Relaxed structures: Im-3m Mo(100) on R-3m Ba3As2O8(01-12)

9 cells of Mo(100) on 2 of Ba3As2O8(01-12), with [031] along [20-2-1]; the film is strained by +3.4% and −2.6% in the plane and −0.1% along its normal. The learned potential PET-MAD placed the film on the substrate, for up to three pairs of terminations. DFT then relaxed up to 6 Å on each side of the interface, with the rest of the substrate held and the rest of the film rigid, and the same atoms of each slab alone.

The interface (As16Ba24Mo72O64), relaxed in r2SCAN+rVV10:
176
Lattice="5.7519 7.8091 0 -5.7519 7.8091 0 0 0 44.8" pbc="T T F"
O -0.003 6.041 7.175
O -0.003 13.851 7.175
Ba -2.878 5.348 7.693
Ba 2.874 5.348 7.693
O -0.009 1.013 7.956
O -0.009 8.822 7.956
As -0.004 7.21 8.392
As -0.004 15.02 8.392
O -1.448 3.78 9.257
O 1.447 3.78 9.257
O -1.448 11.589 9.257
O 1.447 11.589 9.257
O -4.345 6.942 9.369
O -1.409 6.939 9.374
O 1.406 6.942 9.369
O 4.342 6.939 9.374
Ba -2.874 9.29 9.415
Ba 2.878 9.29 9.415
As 0 3.589 10.126
As 0 11.398 10.126
O 0.002 2.083 10.9
O 0.002 9.892 10.9
Ba -2.875 5.319 11.24
Ba 2.877 5.319 11.24
O -0.002 4.791 11.344
O -0.002 12.6 11.344
O -2.876 8.066 11.789
O 2.876 8.066 11.789
Ba 0.001 7.519 11.922
Ba 0.001 15.328 11.922
O -2.875 10.781 12.28
O 2.877 10.781 12.28
As -2.876 9.261 13.002
As 2.876 9.261 13.002
O -4.264 5.877 13.706
O -1.488 5.877 13.706
O 1.488 5.877 13.706
O 4.264 5.877 13.706
Ba 0 3.573 13.84
Ba 0 11.382 13.84
O -4.264 9.078 13.973
O -1.488 9.078 13.973
O 1.488 9.078 13.973
O 4.264 9.078 13.973
As -2.876 5.693 14.678
As 2.876 5.693 14.678
O -2.876 4.159 15.399
O 2.876 4.159 15.399
Ba 0 7.438 15.693
Ba 0 15.247 15.693
O -2.876 6.899 15.882
O 2.876 6.899 15.882
O 0 2.364 16.306
O 0 10.173 16.306
Ba -2.876 9.634 16.495
Ba 2.876 9.634 16.495
O 0 5.104 16.789
O 0 12.913 16.789
As 0 3.571 17.51
As 0 11.38 17.51
O -4.364 7.995 18.215
O -1.388 7.995 18.215
O 1.388 7.995 18.215
O 4.364 7.995 18.215
Ba -2.876 5.691 18.348
Ba 2.876 5.691 18.348
O -1.388 3.387 18.482
O 1.388 3.387 18.482
O -1.388 11.196 18.482
O 1.388 11.196 18.482
As 0 0.002 19.186
As 0 7.811 19.186
O 0.012 6.271 19.868
O 0.006 14.075 19.854
Ba 2.862 9.525 20.235
Ba -2.884 9.506 20.277
O -0.007 1.172 20.425
O 0.005 8.985 20.414
O 2.826 4.416 20.775
O -2.874 4.462 20.809
Ba -0.046 3.943 20.925
Ba 0.019 11.751 20.929
O -2.745 7.194 21.344
O 2.892 7.176 21.288
As 2.857 5.629 21.968
As -2.863 5.656 22.036
O 1.423 5.452 22.834
O -1.485 9.971 22.84
O 1.518 9.966 22.785
O -1.459 13.213 22.812
O 1.415 13.318 22.841
O -1.5 2.318 22.872
O -1.454 5.406 22.932
Ba -0.026 7.704 22.875
Ba 5.565 7.716 22.951
O -4.196 9.743 22.986
As 2.861 9.905 23.817
As -2.785 9.791 23.912
Ba 0.152 3.922 24.479
O 2.987 8.36 24.545
Ba -0.051 11.792 24.455
O -2.854 11.234 24.828
O -2.411 8.434 24.922
O 2.647 11.132 24.996
Mo 3.521 8.093 26.597
Mo -3.674 7.488 26.678
Mo -1.211 8.827 26.841
Mo 0.111 1.591 26.916
Mo -1.914 4.65 26.937
Mo 0.885 6.447 26.95
Mo 1.677 10.568 26.928
Mo -2.913 11.555 26.911
Mo -0.417 13.84 26.885
Mo 0.516 4.209 28.249
Mo -0.766 11.131 28.23
Mo 3.088 5.927 28.287
Mo -1.383 6.779 28.281
Mo 1.136 8.54 28.307
Mo -3.321 9.427 28.329
Mo 3.718 10.238 28.32
Mo 1.791 12.898 28.267
Mo 5.64 7.681 28.548
Mo -1.716 4.617 29.944
Mo 0.831 6.343 29.934
Mo -3.595 7.213 29.933
Mo 3.352 8.106 29.948
Mo -1.085 8.984 29.924
Mo 1.464 10.708 29.94
Mo -0.449 13.271 29.944
Mo 0.206 2.071 29.967
Mo 2.752 3.773 29.956
Mo 0.511 4.2 31.45
Mo -1.389 6.794 31.449
Mo -0.765 11.131 31.443
Mo 3.075 5.927 31.458
Mo 5.63 7.668 31.51
Mo 1.143 8.534 31.455
Mo -3.324 9.409 31.463
Mo 3.695 10.274 31.467
Mo 1.798 12.872 31.455
Mo 0.194 2.027 33.06
Mo 2.75 3.762 33.06
Mo -1.723 4.63 33.06
Mo 0.833 6.365 33.06
Mo -3.641 7.233 33.06
Mo 3.389 8.101 33.06
Mo -1.084 8.968 33.06
Mo 1.472 10.704 33.06
Mo -0.445 13.306 33.06
Mo 0.514 4.197 34.59
Mo 3.07 5.932 34.59
Mo -1.404 6.8 34.59
Mo 5.626 7.668 34.59
Mo 1.153 8.535 34.59
Mo -3.321 9.403 34.59
Mo 3.709 10.27 34.59
Mo -0.765 11.138 34.59
Mo 1.792 12.874 34.59
Mo 0.198 2.026 36.246
Mo 2.755 3.761 36.246
Mo -1.719 4.629 36.246
Mo 0.837 6.364 36.246
Mo -3.636 7.232 36.246
Mo 3.394 8.1 36.246
Mo -1.08 8.967 36.246
Mo 1.476 10.703 36.246
Mo -0.441 13.306 36.246
Mo 0.524 4.196 37.596
Mo 3.08 5.931 37.596
Mo -1.393 6.799 37.596
Mo 5.637 7.666 37.596
Mo 1.163 8.534 37.596
Mo -3.311 9.402 37.596
Mo 3.719 10.269 37.596
Mo -0.754 11.137 37.596
Mo 1.802 12.872 37.596

The strained slab of Im-3m Mo(100) alone (Mo72), relaxed in r2SCAN+rVV10:
72
Lattice="5.7519 7.8091 0 -5.7519 7.8091 0 0 0 24" pbc="T T F"
Mo -0.063 2.079 6.68
Mo -1.64 4.519 6.722
Mo 0.748 6.413 6.72
Mo -3.572 7.034 6.7
Mo 3.607 7.917 6.679
Mo -1.373 9.014 6.688
Mo 1.419 10.594 6.726
Mo -2.821 11.391 6.679
Mo -0.725 13.375 6.677
Mo 0.461 4.16 8.081
Mo 3.002 5.869 8.103
Mo -1.441 6.733 8.069
Mo 1.101 8.483 8.083
Mo -3.385 9.327 8.097
Mo 3.634 10.215 8.087
Mo -0.787 11.065 8.096
Mo 1.761 12.778 8.071
Mo -0.146 15.413 8.107
Mo 0.137 1.98 9.711
Mo 2.708 3.686 9.703
Mo -1.767 4.567 9.713
Mo 0.782 6.308 9.735
Mo -3.679 7.154 9.725
Mo 3.347 8.026 9.695
Mo -1.139 8.907 9.7
Mo 1.425 10.638 9.746
Mo -0.492 13.252 9.697
Mo 0.471 4.135 11.234
Mo 3.018 5.869 11.24
Mo -1.452 6.737 11.236
Mo 5.588 7.601 11.239
Mo 1.105 8.472 11.236
Mo -3.377 9.337 11.236
Mo 3.662 10.201 11.237
Mo -0.812 11.075 11.238
Mo 1.741 12.805 11.232
Mo 0.146 1.963 12.831
Mo 2.703 3.698 12.831
Mo -1.771 4.566 12.831
Mo 0.785 6.301 12.831
Mo -3.689 7.169 12.831
Mo 3.342 8.037 12.831
Mo -1.132 8.904 12.831
Mo 1.424 10.639 12.831
Mo -0.493 13.242 12.831
Mo 0.466 4.133 14.361
Mo 3.022 5.868 14.361
Mo -1.451 6.736 14.361
Mo 5.579 7.604 14.361
Mo 1.105 8.471 14.361
Mo -3.369 9.339 14.361
Mo 3.661 10.207 14.361
Mo -0.812 11.074 14.361
Mo 1.744 12.81 14.361
Mo 0.15 1.962 16.018
Mo 2.707 3.697 16.018
Mo -1.767 4.565 16.018
Mo 0.789 6.3 16.018
Mo -3.684 7.168 16.018
Mo 3.346 8.036 16.018
Mo -1.128 8.903 16.018
Mo 1.429 10.639 16.018
Mo -0.489 13.242 16.018
Mo 0.476 4.131 17.367
Mo 3.033 5.867 17.367
Mo -1.441 6.735 17.367
Mo 5.589 7.602 17.367
Mo 1.115 8.47 17.367
Mo -3.359 9.338 17.367
Mo 3.672 10.205 17.367
Mo -0.802 11.073 17.367
Mo 1.754 12.808 17.367
